Relaxed structures from a DFT study of interstitial O in amorphous In-Ga oxide (In:Ga = 1:1)

They can include metastable forms and reference structures, such as a clean host or a free molecule. Learned potentials proposed many of the starting structures, and made any amorphous part.

A periodic cell (Ga36In36O109, charge -2), relaxed in HSE06:
181
Lattice="13.1634 0 0 0 13.1634 0 0 0 13.1634" pbc="T T T"
In 8.671 6.775 0.181
O 11.815 10.767 0.27
O 11.774 3.139 0.352
In 0.703 10.132 0.428
Ga 8.563 12.183 0.509
O 2.571 9.174 0.599
Ga 2.117 0.42 0.673
O 7.479 5.146 0.677
O 10.311 5.533 0.848
O 10.357 8.139 0.849
O 6.727 12.61 0.817
O 10.175 0.101 1.035
O 1.112 1.864 1.237
O 1.566 11.963 1.171
O 3.862 0.778 1.277
O 6.151 2.656 1.265
O 9.334 2.829 1.39
Ga 5.533 5.465 1.509
In 2.742 7.329 1.621
Ga 5.948 8.606 1.686
O 4.005 4.286 1.803
In 4.827 12.018 1.762
Ga 4.437 2.45 1.852
Ga 10.86 3.787 1.905
O 4.815 7.178 1.925
O 7.623 7.768 1.902
O 9.213 11.096 1.863
Ga 11.114 6.765 2.119
In 11.345 11.537 2.228
Ga 9.779 1.09 2.528
In 9.092 9.224 2.518
O 0.117 10.183 2.5
O 5.831 10.265 2.457
O 1.81 5.699 2.564
In 7.644 3.383 2.712
O 11.835 5.092 2.801
O 8.036 1.289 2.933
O 12.856 12.75 2.932
In 0.217 1.581 3.123
O 11.236 2.245 3.07
O 6.582 5.253 3.065
Ga 1.299 11.741 3.098
O 12.603 7.438 3.165
O 3.239 11.37 3.195
Ga 2.743 4.183 3.252
O 2.27 8.429 3.328
O 9.776 7.365 3.379
Ga 0.255 5.683 3.511
Ga 8.044 6.336 3.522
O 3.834 2.438 3.589
O 1.031 3.482 3.748
O 9.139 4.768 3.756
Ga 0.527 8.917 3.775
O 5.516 12.748 3.816
O 10.688 10.085 3.876
O 10.293 12.988 3.922
O 7.767 9.575 4.157
Ga 6.342 10.881 4.211
O 1.784 0.291 4.263
Ga 3.158 9.805 4.336
O 6.585 2.843 4.575
In 3.783 0.343 4.677
In 7.169 0.754 4.693
O 1.384 10.53 4.744
O 3.568 4.762 4.812
In 10.94 8.292 5.029
In 10.867 1.521 5.128
Ga 4.868 3.408 5.114
O 4.909 10.078 5.105
O 7.664 7.054 5.224
In 9.613 11.43 5.181
O 7.611 11.921 5.172
O 12.861 1.55 5.257
O 0.764 5.635 5.315
Ga 9.95 4.952 5.455
O 12.942 8.573 5.605
O 8.97 1.782 5.711
In 0.455 3.496 5.821
O 3.034 8.537 5.809
Ga 7.995 8.795 5.785
O 11.205 3.622 5.922
In 2.982 6.43 5.921
O 11.022 6.418 5.917
O 4.491 1.808 6.001
Ga 1.12 0.411 6.062
O 5.027 6.897 6.344
O 9.643 9.451 6.345
Ga 4.832 8.732 6.449
O 8.456 4.929 6.547
Ga 6.763 6.032 6.538
O 5.758 4.385 6.56
In 0.497 10.28 6.639
O 13.128 12.294 6.636
O 7.02 1.007 6.833
In 7.475 3.132 6.764
O 2.924 12.81 6.758
O 1.528 2.042 6.905
O 10.141 12.737 6.894
In 12.915 6.538 6.957
O 6.708 9.091 7
Ga 8.917 0.854 7.483
O 1.761 6.714 7.621
In 3.44 1.852 7.748
O 13.124 4.349 7.779
O 3.219 4.045 7.925
In 11.224 3.416 8.057
In 3.408 11.293 8.145
O 5.589 11.662 8.053
O 9.297 2.572 8.202
O 4.394 9.416 8.152
O 12.02 10.302 8.187
In 11.823 12.528 8.232
Ga 6.295 0.134 8.254
O 6.655 6.249 8.402
O 1.586 10.211 8.384
Ga 6.573 10.153 8.508
In 4.988 4.952 8.592
O 11.807 1.501 8.657
O 12.276 7.482 8.685
O 6.849 3.417 8.889
In 10.131 9.783 8.889
O 5.082 1.253 8.989
O 9.45 7.812 9.038
O 7.952 0.337 9.053
In 1.434 3.634 9.138
O 8.246 10.563 9.147
O 10.448 4.96 9.241
Ga 2.156 6.677 9.377
Ga 10.853 6.73 9.541
O 2.45 1.872 9.614
O 4.007 6.737 9.608
In 0.14 9.339 9.725
Ga 4.487 8.485 9.75
O 0.207 12.869 9.768
In 8.689 3.766 9.873
In 7.693 7.176 9.923
O 6.317 8.842 9.934
O 10.513 11.886 9.858
Ga 5.809 2.497 10.15
O 3.31 12.169 10.064
Ga 12.57 1.303 10.333
O 4.655 3.903 10.427
O 1.892 5.188 10.406
O 1.197 7.751 10.522
In 8.498 12.247 10.546
O 0.098 2.911 10.779
Ga 1.611 12.242 10.76
O 3.646 9.513 10.914
O 11.401 9.458 10.861
O 6.33 11.615 10.885
O 7.902 5.386 10.997
Ga 3.14 1.764 11.281
Ga 4.705 12.3 11.314
O 10.014 3.281 11.393
O 10.919 6.776 11.425
O 0.653 10.805 11.421
O 4.884 1.036 11.606
O 6.978 2.832 11.595
In 11.693 11.598 11.573
O 11.672 0.556 11.754
In 3.476 4.981 11.827
O 8.117 8.018 11.838
In 7.058 9.806 11.78
O 1.999 0.444 11.989
In 11.185 4.806 12.144
Ga 0.877 6.818 12.127
O 8.493 0.515 12.223
Ga 6.793 4.571 12.233
O 8.733 10.981 12.229
O 2.71 3.124 12.437
Ga 11.332 8.405 12.408
O 0.009 5.239 12.529
In 10.228 1.714 12.75
Ga 3.886 9.712 12.663
In 0.633 3.229 12.838
O 5.246 5.391 12.767
O 2.51 6.489 12.885
O 4.148 11.545 12.912
In 6.641 1.253 12.99
O 13.069 8.153 13
O 5.611 9.095 13.094
